Relaxed structures from a DFT study of Li on Al's site at the top of the slip by 1/6[11-2] on (111) in Al (Fm-3m)

They can include metastable forms and reference structures, such as a clean host or a free molecule. Learned potentials proposed many of the starting structures, and made any amorphous part.

A guest at one site (Al119Li), relaxed in r2SCAN with the slip held:
120
Lattice="8.4746 -4.8928 0 0 9.7857 0 -0.5367 1.3211 23.1766" pbc="T T T"
Al 5.65 -1.632 1.098
Al 1.413 0.815 1.098
Al 4.237 0.815 1.098
Al 7.063 0.815 1.098
Al 0 3.262 1.098
Al 2.825 3.262 1.099
Al 5.65 3.262 1.099
Al 1.413 5.709 1.098
Al 4.237 5.709 1.098
Al 7.062 5.709 1.098
Al 0 8.154 1.098
Al 2.824 8.155 1.098
Al 4.237 -0.816 3.403
Al 7.061 -0.815 3.405
Al 0 1.631 3.404
Al 2.825 1.631 3.403
Al 5.651 1.63 3.405
Al 1.413 4.078 3.403
Al 4.238 4.078 3.405
Al 7.063 4.078 3.404
Al 0 6.524 3.405
Al 2.824 6.523 3.404
Al 5.65 6.524 3.404
Al 1.411 8.97 3.404
Al 7.062 -2.446 5.715
Al 2.825 -0.001 5.718
Al 5.647 0.001 5.719
Al 1.412 2.448 5.717
Al 4.239 2.447 5.718
Al 7.062 2.448 5.716
Al -0.002 4.893 5.715
Al 2.825 4.89 5.719
Al 5.651 4.893 5.716
Al 1.413 7.338 5.714
Al 4.236 7.337 5.714
Al 0.002 9.787 5.717
Al 5.65 -1.63 8.024
Al 1.418 0.819 8.034
Al 4.231 0.82 8.036
Al 7.063 0.817 8.023
Al 0.003 3.261 8.026
Al 2.826 3.254 8.036
Al 5.646 3.26 8.03
Al 1.413 5.708 8.023
Al 4.238 5.707 8.023
Al 7.062 5.708 8.022
Al -0.001 8.155 8.023
Al 2.825 8.157 8.027
Al 4.241 -0.81 10.339
Al 7.07 -0.82 10.341
Al 0.002 1.626 10.338
Al 5.647 1.621 10.342
Al 1.42 4.079 10.339
Al 4.227 4.08 10.342
Al 7.053 4.072 10.335
Al -0.001 6.527 10.339
Al 2.824 6.532 10.341
Al 5.652 6.521 10.34
Al 1.409 8.975 10.338
Li 2.828 1.632 10.35
Al 5.117 -1.946 12.726
Al 7.937 -1.943 12.726
Al 0.881 0.508 12.72
Al 3.704 0.502 12.719
Al 6.531 0.504 12.729
Al 5.101 2.945 12.711
Al 2.287 2.956 12.718
Al 7.935 2.955 12.721
Al 0.874 5.404 12.725
Al 3.702 5.405 12.729
Al 6.527 5.395 12.72
Al 2.286 7.846 12.727
Al 7.938 -3.573 15.04
Al 3.7 -1.124 15.037
Al 6.527 -1.127 15.043
Al 2.288 1.32 15.047
Al 5.112 1.321 15.038
Al 7.936 1.323 15.045
Al 0.876 3.766 15.038
Al 3.701 3.767 15.038
Al 6.527 3.768 15.037
Al 2.287 6.217 15.043
Al 5.114 6.213 15.045
Al 0.874 8.66 15.04
Al 2.288 -0.313 17.35
Al 0.873 2.138 17.35
Al 7.936 4.582 17.349
Al 6.525 -2.756 17.351
Al 5.113 -0.31 17.35
Al 7.937 -0.308 17.351
Al 3.701 2.136 17.351
Al 6.527 2.138 17.351
Al 2.288 4.583 17.35
Al 5.115 4.583 17.351
Al 0.876 7.029 17.351
Al 3.702 7.028 17.35
Al 5.113 -1.941 19.659
Al 7.937 -1.941 19.659
Al 0.875 0.506 19.659
Al 3.701 0.506 19.658
Al 6.526 0.506 19.659
Al 2.289 2.952 19.659
Al 5.114 2.952 19.659
Al 7.938 2.952 19.66
Al 0.876 5.398 19.66
Al 3.701 5.398 19.659
Al 6.525 5.399 19.66
Al 2.288 7.844 19.659
Al 7.937 -3.572 21.966
Al 3.701 -1.126 21.966
Al 6.525 -1.125 21.966
Al 2.287 1.321 21.966
Al 5.114 1.321 21.966
Al 7.938 1.321 21.966
Al 0.876 3.767 21.966
Al 3.701 3.767 21.965
Al 6.526 3.768 21.965
Al 2.288 6.214 21.966
Al 5.113 6.213 21.966
Al 0.875 8.661 21.966

A guest at one site (Al119Li), relaxed in r2SCAN with the slip held:
120
Lattice="8.4746 -4.8928 0 0 9.7857 0 -0.5367 1.3211 23.1766" pbc="T T T"
Al 5.649 -1.63 1.097
Al 1.412 0.816 1.096
Al 4.238 0.815 1.098
Al 7.062 0.816 1.096
Al 0 3.263 1.097
Al 2.825 3.263 1.098
Al 5.651 3.262 1.096
Al 1.412 5.708 1.096
Al 4.238 5.708 1.096
Al 7.062 5.708 1.096
Al -0.001 8.154 1.097
Al 2.825 8.154 1.097
Al 4.235 -0.814 3.409
Al 7.06 -0.815 3.403
Al -0.001 1.632 3.406
Al 2.827 1.632 3.406
Al 5.651 1.633 3.403
Al 1.412 4.074 3.409
Al 4.239 4.078 3.403
Al 7.065 4.079 3.409
Al 0.001 6.521 3.402
Al 2.824 6.521 3.402
Al 5.649 6.526 3.403
Al 1.412 8.968 3.406
Al 7.061 -2.445 5.715
Al 2.819 0.004 5.725
Al 5.648 0.002 5.715
Al 1.413 2.44 5.725
Al 4.239 2.448 5.715
Al 7.064 2.447 5.716
Al -0.001 4.891 5.714
Al 2.825 4.89 5.715
Al 5.651 4.895 5.715
Al 1.412 7.337 5.715
Al 4.235 7.339 5.714
Al 0.007 9.789 5.729
Al 5.648 -1.63 8.023
Li 1.412 0.815 8.03
Al 4.228 0.819 8.023
Al 7.062 0.817 8.024
Al 0.005 3.252 8.024
Al 2.822 3.252 8.023
Al 5.652 3.263 8.024
Al 1.412 5.706 8.023
Al 4.238 5.707 8.024
Al 7.071 5.709 8.024
Al 0.006 8.162 8.024
Al 2.818 8.164 8.023
Al 4.237 -0.816 10.341
Al 7.061 -0.813 10.339
Al 0.001 1.631 10.332
Al 2.823 1.63 10.329
Al 5.65 1.631 10.342
Al 1.412 4.078 10.34
Al 4.238 4.078 10.341
Al 7.062 4.077 10.341
Al -0.001 6.525 10.341
Al 2.827 6.522 10.339
Al 5.65 6.522 10.341
Al 1.413 8.971 10.332
Al 5.115 -1.942 12.726
Al 7.939 -1.944 12.72
Al 0.873 0.504 12.729
Al 3.699 0.507 12.722
Al 6.524 0.505 12.729
Al 2.29 2.951 12.722
Al 5.117 2.954 12.728
Al 7.938 2.951 12.726
Al 0.876 5.401 12.726
Al 3.7 5.398 12.729
Al 6.525 5.398 12.726
Al 2.287 7.848 12.719
Al 7.936 -3.571 15.044
Al 3.701 -1.125 15.043
Al 6.525 -1.124 15.044
Al 2.289 1.321 15.044
Al 5.114 1.322 15.046
Al 7.939 1.32 15.044
Al 0.876 3.767 15.043
Al 3.702 3.768 15.046
Al 6.525 3.767 15.044
Al 2.29 6.213 15.044
Al 5.113 6.215 15.045
Al 0.875 8.657 15.043
Al 2.288 -0.309 17.349
Al 5.113 -0.31 17.349
Al 7.939 -0.31 17.35
Al 0.876 2.136 17.349
Al 2.289 4.583 17.349
Al 0.876 7.029 17.35
Al 3.7 7.03 17.35
Al 6.524 -2.756 17.35
Al 3.701 2.137 17.35
Al 6.525 2.137 17.35
Al 5.112 4.583 17.351
Al 7.938 4.583 17.35
Al 5.113 -1.941 19.659
Al 7.938 -1.941 19.66
Al 0.875 0.506 19.659
Al 3.701 0.506 19.659
Al 6.526 0.505 19.659
Al 2.289 2.952 19.659
Al 5.113 2.952 19.659
Al 7.937 2.952 19.659
Al 0.876 5.399 19.659
Al 3.7 5.398 19.659
Al 6.524 5.398 19.66
Al 2.288 7.845 19.659
Al 7.938 -3.572 21.965
Al 3.701 -1.126 21.965
Al 6.525 -1.125 21.966
Al 2.287 1.321 21.966
Al 5.114 1.321 21.965
Al 7.938 1.322 21.965
Al 0.876 3.767 21.966
Al 3.701 3.768 21.966
Al 6.525 3.768 21.965
Al 2.288 6.214 21.965
Al 5.113 6.214 21.965
Al 0.876 8.661 21.965

A guest at one site (Al119Li), relaxed in r2SCAN with the slip held:
120
Lattice="8.4746 -4.8928 0 0 9.7857 0 -0.5367 1.3211 23.1766" pbc="T T T"
Al 5.649 -1.629 1.095
Al 1.412 0.814 1.098
Al 4.235 0.817 1.1
Al 7.06 0.815 1.095
Al -0.001 3.263 1.098
Al 2.826 3.263 1.099
Al 5.651 3.264 1.095
Al 1.413 5.706 1.1
Al 4.239 5.708 1.095
Al 7.064 5.71 1.1
Al 0.001 8.152 1.095
Al 2.824 8.152 1.095
Al 4.235 -0.816 3.403
Al 7.06 -0.814 3.404
Al 0.005 1.634 3.415
Al 2.82 1.634 3.414
Al 5.649 1.633 3.403
Al 1.413 4.072 3.414
Al 4.239 4.079 3.404
Al 7.064 4.077 3.404
Al -0.001 6.522 3.403
Al 2.826 6.521 3.403
Al 5.65 6.526 3.404
Al 1.413 8.968 3.405
Al 7.071 -2.447 5.716
Al 2.82 0.008 5.716
Al 5.65 0 5.715
Li 1.413 2.447 5.714
Al 4.229 2.447 5.715
Al 7.062 2.446 5.716
Al 0.005 4.885 5.716
Al 2.821 4.886 5.714
Al 5.649 4.893 5.715
Al 1.412 7.339 5.715
Al 4.237 7.339 5.716
Al 0.004 9.794 5.717
Al 5.651 -1.634 8.025
Al 1.412 0.822 8.014
Al 4.237 0.815 8.025
Al 7.064 0.815 8.025
Al 0.005 3.258 8.014
Al 2.821 3.259 8.013
Al 5.649 3.26 8.025
Al 1.412 5.709 8.024
Al 4.236 5.709 8.024
Al 7.062 5.708 8.024
Al -0.002 8.158 8.025
Al 2.826 8.157 8.025
Al 4.238 -0.817 10.343
Al 7.065 -0.817 10.338
Al 0 1.631 10.341
Al 2.825 1.63 10.342
Al 5.65 1.63 10.344
Al 1.413 4.078 10.341
Al 4.235 4.076 10.339
Al 7.062 4.077 10.343
Al -0.001 6.525 10.343
Al 2.825 6.526 10.344
Al 5.649 6.523 10.343
Al 1.412 8.974 10.338
Al 5.113 -1.94 12.729
Al 7.936 -1.941 12.727
Al 0.875 0.504 12.727
Al 3.701 0.506 12.729
Al 6.525 0.507 12.728
Al 2.288 2.951 12.729
Al 5.114 2.953 12.729
Al 7.939 2.952 12.729
Al 0.876 5.399 12.729
Al 3.702 5.399 12.73
Al 6.523 5.397 12.728
Al 2.29 7.844 12.728
Al 7.938 -3.572 15.042
Al 3.701 -1.125 15.043
Al 6.525 -1.125 15.043
Al 2.288 1.322 15.042
Al 5.114 1.321 15.042
Al 7.938 1.321 15.043
Al 0.876 3.767 15.042
Al 3.701 3.768 15.043
Al 6.525 3.767 15.043
Al 2.289 6.214 15.042
Al 5.112 6.214 15.044
Al 0.876 8.66 15.043
Al 2.288 -0.31 17.349
Al 5.113 -0.31 17.349
Al 7.938 -0.31 17.35
Al 0.875 2.137 17.349
Al 3.701 2.137 17.35
Al 6.526 2.136 17.349
Al 2.289 4.583 17.349
Al 5.113 4.583 17.349
Al 7.937 4.583 17.35
Al 0.876 7.03 17.35
Al 3.7 7.029 17.35
Al 6.524 -2.757 17.35
Al 5.113 -1.941 19.658
Al 7.938 -1.941 19.659
Al 0.875 0.506 19.659
Al 3.701 0.505 19.658
Al 6.525 0.506 19.659
Al 2.287 2.952 19.659
Al 5.114 2.952 19.659
Al 7.938 2.953 19.658
Al 0.876 5.398 19.659
Al 3.701 5.399 19.659
Al 6.526 5.398 19.658
Al 2.288 7.845 19.658
Al 7.937 -3.572 21.963
Al 3.701 -1.126 21.962
Al 6.525 -1.126 21.963
Al 2.289 1.321 21.964
Al 5.113 1.322 21.964
Al 7.938 1.322 21.964
Al 0.875 3.768 21.963
Al 3.701 3.767 21.964
Al 6.526 3.768 21.963
Al 2.288 6.215 21.964
Al 5.114 6.214 21.963
Al 0.876 8.66 21.963

A guest at one site (Al119Li), relaxed in r2SCAN with the slip held:
120
Lattice="8.4746 -4.8928 0 0 9.7857 0 -0.5367 1.3211 23.1766" pbc="T T T"
Al 5.649 -1.631 1.096
Al 1.417 0.818 1.108
Al 4.232 0.818 1.108
Al 7.062 0.817 1.096
Al -0.001 3.263 1.097
Al 2.825 3.257 1.108
Al 5.651 3.263 1.097
Al 1.411 5.707 1.096
Al 4.238 5.707 1.096
Al 7.062 5.71 1.097
Al 0.001 8.154 1.097
Al 2.825 8.152 1.098
Al 4.232 -0.808 3.405
Al 7.062 -0.816 3.405
Al 0.009 1.63 3.406
Li 2.825 1.631 3.407
Al 5.641 1.631 3.405
Al 1.417 4.07 3.405
Al 4.233 4.07 3.405
Al 7.062 4.078 3.405
Al 0 6.524 3.405
Al 2.825 6.524 3.405
Al 5.65 6.523 3.405
Al 1.417 8.978 3.406
Al 7.063 -2.448 5.716
Al 2.824 0.005 5.707
Al 5.651 -0.001 5.716
Al 1.417 2.443 5.706
Al 4.233 2.444 5.706
Al 7.062 2.445 5.716
Al 0.002 4.893 5.716
Al 2.824 4.895 5.715
Al 5.648 4.893 5.716
Al 1.411 7.341 5.717
Al 4.238 7.342 5.716
Al -0.001 9.784 5.716
Al 5.652 -1.631 8.026
Al 1.411 0.814 8.023
Al 4.239 0.814 8.024
Al 7.063 0.814 8.026
Al 0.002 3.261 8.021
Al 2.825 3.263 8.023
Al 5.648 3.26 8.022
Al 1.413 5.711 8.026
Al 4.236 5.71 8.026
Al 7.061 5.706 8.026
Al -0.002 8.155 8.026
Al 2.825 8.157 8.021
Al 4.237 -0.816 10.342
Al 7.062 -0.815 10.343
Al 0 1.632 10.342
Al 2.825 1.631 10.344
Al 5.65 1.631 10.343
Al 1.412 4.078 10.342
Al 4.238 4.078 10.342
Al 7.063 4.078 10.343
Al -0.001 6.524 10.343
Al 2.825 6.523 10.343
Al 5.65 6.523 10.343
Al 1.412 8.969 10.342
Al 5.113 -1.941 12.726
Al 7.937 -1.941 12.726
Al 0.876 0.506 12.726
Al 3.701 0.506 12.726
Al 6.527 0.506 12.726
Al 2.288 2.952 12.726
Al 5.113 2.952 12.726
Al 7.937 2.952 12.726
Al 0.876 5.399 12.726
Al 3.701 5.399 12.726
Al 6.525 5.398 12.726
Al 2.288 7.844 12.726
Al 7.937 -3.572 15.043
Al 3.701 -1.125 15.042
Al 6.526 -1.125 15.042
Al 2.288 1.321 15.042
Al 5.114 1.321 15.042
Al 7.938 1.321 15.042
Al 0.876 3.767 15.042
Al 3.701 3.767 15.042
Al 6.526 3.768 15.042
Al 2.288 6.214 15.042
Al 5.113 6.214 15.042
Al 0.875 8.661 15.043
Al 6.525 -2.757 17.349
Al 2.288 -0.31 17.35
Al 5.113 -0.311 17.349
Al 7.937 -0.31 17.35
Al 0.876 2.136 17.35
Al 6.526 2.136 17.349
Al 7.938 4.583 17.349
Al 0.876 7.03 17.349
Al 3.701 7.03 17.349
Al 3.7 2.136 17.35
Al 2.288 4.583 17.35
Al 5.114 4.584 17.35
Al 5.113 -1.941 19.656
Al 7.937 -1.941 19.657
Al 0.875 0.505 19.657
Al 3.701 0.505 19.658
Al 6.525 0.506 19.657
Al 2.288 2.952 19.657
Al 5.113 2.951 19.658
Al 7.938 2.952 19.656
Al 0.875 5.4 19.658
Al 3.701 5.399 19.658
Al 6.526 5.399 19.656
Al 2.288 7.845 19.657
Al 7.94 -3.571 21.968
Al 3.699 -1.128 21.963
Al 6.525 -1.123 21.963
Al 2.288 1.32 21.966
Al 5.111 1.322 21.967
Al 7.936 1.321 21.963
Al 0.875 3.768 21.966
Al 3.702 3.768 21.966
Al 6.526 3.769 21.963
Al 2.288 6.212 21.968
Al 5.115 6.214 21.963
Al 0.877 8.658 21.963

A guest at one site (Al119Li), relaxed in r2SCAN with the slip held:
120
Lattice="8.4746 -4.8928 0 0 9.7857 0 -0.5367 1.3211 23.1766" pbc="T T T"
Al 5.65 -1.631 1.099
Li 1.412 0.815 1.099
Al 4.227 0.816 1.098
Al 7.062 0.816 1.099
Al 0.005 3.253 1.099
Al 2.82 3.253 1.098
Al 5.65 3.262 1.099
Al 1.412 5.708 1.099
Al 4.237 5.708 1.099
Al 7.072 5.708 1.099
Al 0.005 8.164 1.099
Al 2.82 8.163 1.099
Al 4.239 -0.817 3.407
Al 7.064 -0.816 3.407
Al 0.006 1.627 3.395
Al 2.819 1.628 3.396
Al 5.649 1.629 3.407
Al 1.412 4.08 3.406
Al 4.235 4.078 3.406
Al 7.061 4.076 3.407
Al -0.001 6.526 3.408
Al 2.826 6.526 3.408
Al 5.65 6.522 3.407
Al 1.413 8.976 3.395
Al 7.065 -2.447 5.712
Al 2.826 -0.002 5.715
Al 5.651 -0.002 5.718
Al 1.412 2.448 5.715
Al 4.235 2.445 5.713
Al 7.06 2.446 5.718
Al 0.001 4.895 5.718
Al 2.824 4.895 5.718
Al 5.649 4.891 5.718
Al 1.413 7.342 5.712
Al 4.24 7.339 5.718
Al -0.001 9.785 5.715
Al 5.65 -1.631 8.024
Al 1.413 0.815 8.025
Al 4.237 0.816 8.025
Al 7.062 0.816 8.026
Al -0.001 3.263 8.024
Al 2.826 3.262 8.025
Al 5.649 3.262 8.025
Al 1.412 5.708 8.025
Al 4.237 5.708 8.026
Al 7.063 5.709 8.024
Al 0.001 8.154 8.024
Al 2.825 8.153 8.024
Al 4.237 -0.815 10.339
Al 7.062 -0.815 10.341
Al 0.001 1.631 10.34
Al 2.825 1.631 10.34
Al 5.65 1.631 10.341
Al 1.413 4.077 10.339
Al 4.237 4.078 10.341
Al 7.062 4.077 10.339
Al 0 6.523 10.341
Al 2.825 6.523 10.341
Al 5.649 6.524 10.34
Al 1.412 8.971 10.34
Al 5.113 -1.941 12.725
Al 7.938 -1.941 12.726
Al 0.875 0.506 12.726
Al 3.701 0.506 12.725
Al 6.527 0.506 12.726
Al 2.288 2.951 12.725
Al 5.113 2.952 12.725
Al 7.937 2.952 12.726
Al 0.876 5.399 12.725
Al 3.7 5.398 12.725
Al 6.525 5.398 12.726
Al 2.288 7.845 12.725
Al 7.939 -3.572 15.042
Al 3.7 -1.126 15.041
Al 6.525 -1.125 15.043
Al 2.287 1.321 15.042
Al 5.114 1.321 15.042
Al 7.938 1.322 15.041
Al 0.876 3.767 15.043
Al 3.701 3.768 15.043
Al 6.526 3.767 15.041
Al 2.288 6.214 15.041
Al 5.113 6.214 15.041
Al 0.875 8.661 15.043
Al 6.525 -2.757 17.348
Al 2.289 -0.31 17.349
Al 5.112 -0.309 17.348
Al 7.938 -0.309 17.349
Al 0.876 2.137 17.347
Al 3.701 2.136 17.349
Al 6.525 2.137 17.347
Al 2.288 4.584 17.349
Al 5.114 4.583 17.348
Al 7.937 4.583 17.348
Al 0.876 7.029 17.348
Al 3.701 7.029 17.346
Al 5.112 -1.938 19.657
Al 7.937 -1.94 19.66
Al 0.876 0.504 19.66
Al 3.698 0.507 19.662
Al 6.523 0.506 19.656
Al 7.939 2.949 19.656
Al 2.289 2.953 19.66
Al 5.114 2.954 19.656
Al 0.876 5.396 19.662
Al 3.703 5.398 19.657
Al 6.528 5.4 19.662
Al 2.287 7.842 19.656
Al 7.943 -3.568 21.977
Al 3.699 -1.125 21.965
Al 6.523 -1.124 21.965
Al 2.283 1.324 21.977
Al 5.112 1.323 21.964
Al 7.937 1.319 21.964
Al 0.876 3.761 21.977
Al 3.703 3.769 21.965
Al 6.527 3.767 21.965
Al 2.289 6.212 21.964
Al 5.114 6.216 21.965
Al 0.876 8.657 21.966
